Relaxed crystal structures

YZrSb (P4/nmm), relaxed in PBE:
{"group": "P4/nmm", "origin": 2, "cell": {"a": 4.311, "c": 8.24}, "sites": [["Y", "2c", 0.25, 0.25, 0.6475], ["Zr", "2a", 0.75, 0.25, 0], ["Sb", "2c", 0.25, 0.25, 0.263]]}

LaZrSb (P4/nmm), relaxed in PBE:
{"group": "P4/nmm", "origin": 2, "cell": {"a": 4.435, "c": 8.637}, "sites": [["La", "2c", 0.25, 0.25, 0.6467], ["Zr", "2a", 0.75, 0.25, 0], ["Sb", "2c", 0.25, 0.25, 0.243]]}

LaZrBi (P4/nmm), relaxed in PBE:
{"group": "P4/nmm", "origin": 2, "cell": {"a": 4.502, "c": 8.767}, "sites": [["La", "2c", 0.25, 0.25, 0.649], ["Zr", "2a", 0.75, 0.25, 0], ["Bi", "2c", 0.25, 0.25, 0.2483]]}

LaZrSn (P4/nmm), relaxed in PBE:
{"group": "P4/nmm", "origin": 2, "cell": {"a": 4.498, "c": 8.654}, "sites": [["La", "2c", 0.25, 0.25, 0.655], ["Zr", "2a", 0.75, 0.25, 0], ["Sn", "2c", 0.25, 0.25, 0.2445]]}

YZrAs (P4/nmm), relaxed in PBE:
{"group": "P4/nmm", "origin": 2, "cell": {"a": 4.126, "c": 7.915}, "sites": [["Y", "2c", 0.25, 0.25, 0.6432], ["Zr", "2a", 0.75, 0.25, 0], ["As", "2c", 0.25, 0.25, 0.2601]]}

YZrBi (P4/nmm), relaxed in PBE:
{"group": "P4/nmm", "origin": 2, "cell": {"a": 4.381, "c": 8.386}, "sites": [["Y", "2c", 0.25, 0.25, 0.6509], ["Zr", "2a", 0.75, 0.25, 0], ["Bi", "2c", 0.25, 0.25, 0.2664]]}

LuZrSb (P4/nmm), relaxed in PBE:
{"group": "P4/nmm", "origin": 2, "cell": {"a": 4.284, "c": 8.041}, "sites": [["Lu", "2c", 0.25, 0.25, 0.6521], ["Zr", "2a", 0.75, 0.25, 0], ["Sb", "2c", 0.25, 0.25, 0.2707]]}

LaZrAs (P4/nmm), relaxed in PBE:
{"group": "P4/nmm", "origin": 2, "cell": {"a": 4.238, "c": 8.361}, "sites": [["La", "2c", 0.25, 0.25, 0.6455], ["Zr", "2a", 0.75, 0.25, 0], ["As", "2c", 0.25, 0.25, 0.2367]]}

YZrTe (P4/nmm), relaxed in PBE:
{"group": "P4/nmm", "origin": 2, "cell": {"a": 4.234, "c": 8.39}, "sites": [["Y", "2c", 0.25, 0.25, 0.6372], ["Zr", "2a", 0.75, 0.25, 0], ["Te", "2c", 0.25, 0.25, 0.2585]]}

ZrTiAs (P4/nmm), relaxed in PBE:
{"group": "P4/nmm", "origin": 2, "cell": {"a": 3.768, "c": 7.518}, "sites": [["Zr", "2c", 0.25, 0.25, 0.6361], ["Ti", "2a", 0.75, 0.25, 0], ["As", "2c", 0.25, 0.25, 0.2542]]}
